Relaxed structures from a DFT study of atomic H adsorbed on Hf/N-terminated HfN(100)

They can include metastable forms and reference structures, such as a clean host or a free molecule. Learned potentials proposed many of the starting structures, and made any amorphous part.

A slab (HHf40N40), relaxed in rev-vdW-DF2 with the first 40 atoms held:
81
Lattice="10.1277 0 0 0 10.1277 0 0 0 22.5" pbc="T T F"
N 0.01 0 6
Hf 5.074 0 6
N 3.048 1.013 6
Hf 8.112 1.013 6
Hf 1.023 2.026 6
N 6.087 2.026 6
Hf 4.061 3.038 6
N 9.125 3.038 6
N 2.035 4.051 6
Hf 7.099 4.051 6
Hf 0.01 5.064 6
N 5.074 5.064 6
Hf 3.048 6.077 6
N 8.112 6.077 6
N 1.023 7.089 6
Hf 6.087 7.089 6
N 4.061 8.102 6
Hf 9.125 8.102 6
Hf 2.035 9.115 6
N 7.099 9.115 6
Hf 0.01 0 8.265
N 5.074 0 8.265
Hf 3.048 1.013 8.265
N 8.112 1.013 8.265
N 1.023 2.026 8.265
Hf 6.087 2.026 8.265
N 4.061 3.038 8.265
Hf 9.125 3.038 8.265
Hf 2.035 4.051 8.265
N 7.099 4.051 8.265
N 0.01 5.064 8.265
Hf 5.074 5.064 8.265
N 3.048 6.077 8.265
Hf 8.112 6.077 8.265
Hf 1.023 7.089 8.265
N 6.087 7.089 8.265
Hf 4.061 8.102 8.265
N 9.125 8.102 8.265
N 2.035 9.115 8.265
Hf 7.099 9.115 8.265
Hf 8.098 0.987 10.532
Hf 1.019 2.027 10.53
Hf 4.06 3.034 10.53
Hf 7.099 4.051 10.531
Hf 0.011 5.068 10.53
Hf 3.052 6.075 10.53
Hf 6.101 7.115 10.532
Hf 9.099 8.116 10.532
Hf 2.036 9.115 10.531
Hf 5.1 10.114 10.532
N 0.008 -0.001 10.56
N 3.055 1.008 10.557
N 6.087 2.024 10.56
N 9.12 3.032 10.557
N 2.036 4.051 10.551
N 5.079 5.071 10.557
N 8.112 6.079 10.56
N 1.016 7.095 10.557
N 4.063 8.103 10.56
N 7.099 9.115 10.556
Hf 0.014 0.001 12.715
Hf 3.046 1.016 12.706
Hf 6.085 2.029 12.715
Hf 9.128 3.041 12.706
Hf 2.036 4.051 12.711
Hf 5.071 5.061 12.706
Hf 8.114 6.073 12.715
Hf 1.026 7.087 12.706
Hf 4.058 8.101 12.715
N 5.066 0.005 12.822
N 8.117 1.021 12.822
N 6.082 7.081 12.822
N 9.133 8.098 12.822
N 1.019 2.026 12.854
N 4.06 3.034 12.854
N 7.1 4.051 12.853
N 0.011 5.068 12.854
N 3.053 6.076 12.854
N 2.036 9.115 12.853
Hf 7.099 9.115 12.938
H 7.101 9.116 14.846

A slab (HHf40N40), relaxed in rev-vdW-DF2 with the first 40 atoms held:
81
Lattice="10.1277 0 0 0 10.1277 0 0 0 22.5" pbc="T T F"
N 0.01 0 6
Hf 5.074 0 6
N 3.048 1.013 6
Hf 8.112 1.013 6
Hf 1.023 2.026 6
N 6.087 2.026 6
Hf 4.061 3.038 6
N 9.125 3.038 6
N 2.035 4.051 6
Hf 7.099 4.051 6
Hf 0.01 5.064 6
N 5.074 5.064 6
Hf 3.048 6.077 6
N 8.112 6.077 6
N 1.023 7.089 6
Hf 6.087 7.089 6
N 4.061 8.102 6
Hf 9.125 8.102 6
Hf 2.035 9.115 6
N 7.099 9.115 6
Hf 0.01 0 8.265
N 5.074 0 8.265
Hf 3.048 1.013 8.265
N 8.112 1.013 8.265
N 1.023 2.026 8.265
Hf 6.087 2.026 8.265
N 4.061 3.038 8.265
Hf 9.125 3.038 8.265
Hf 2.035 4.051 8.265
N 7.099 4.051 8.265
N 0.01 5.064 8.265
Hf 5.074 5.064 8.265
N 3.048 6.077 8.265
Hf 8.112 6.077 8.265
Hf 1.023 7.089 8.265
N 6.087 7.089 8.265
Hf 4.061 8.102 8.265
N 9.125 8.102 8.265
N 2.035 9.115 8.265
Hf 7.099 9.115 8.265
Hf 5.062 0.001 10.532
N 3.045 1.01 10.548
Hf 8.104 1.017 10.52
Hf 1.031 2.021 10.52
N 6.09 2.028 10.548
Hf 4.073 3.038 10.532
Hf 7.106 4.066 10.539
Hf 0.009 5.078 10.509
Hf 3.038 6.085 10.537
Hf 6.096 7.081 10.537
Hf 9.129 8.089 10.509
Hf 2.028 9.099 10.539
N 9.133 3.042 10.557
N 2.034 4.051 10.557
N 5.074 5.067 10.565
N 8.116 6.08 10.61
N 1.019 7.086 10.61
N 4.061 8.099 10.565
N 7.101 9.114 10.557
N 0.002 10.125 10.556
Hf 0.013 0.009 12.702
Hf 3.053 1.011 12.705
Hf 6.083 2.027 12.706
Hf 9.121 3.029 12.702
Hf 2.052 4.039 12.703
N 0.042 4.975 12.712
Hf 5.096 5.066 12.722
Hf 4.04 8.1 12.723
N 9.092 8.191 12.712
Hf 7.083 9.127 12.703
N 8.11 1.016 12.845
N 1.026 2.022 12.845
Hf 8.193 6.105 12.844
Hf 0.942 7.061 12.849
N 4.069 3.041 12.858
N 7.119 4.058 12.862
N 3.04 6.069 12.858
N 6.095 7.098 12.858
N 2.017 9.108 12.861
N 5.066 10.125 12.858
H 9.649 6.589 14.413
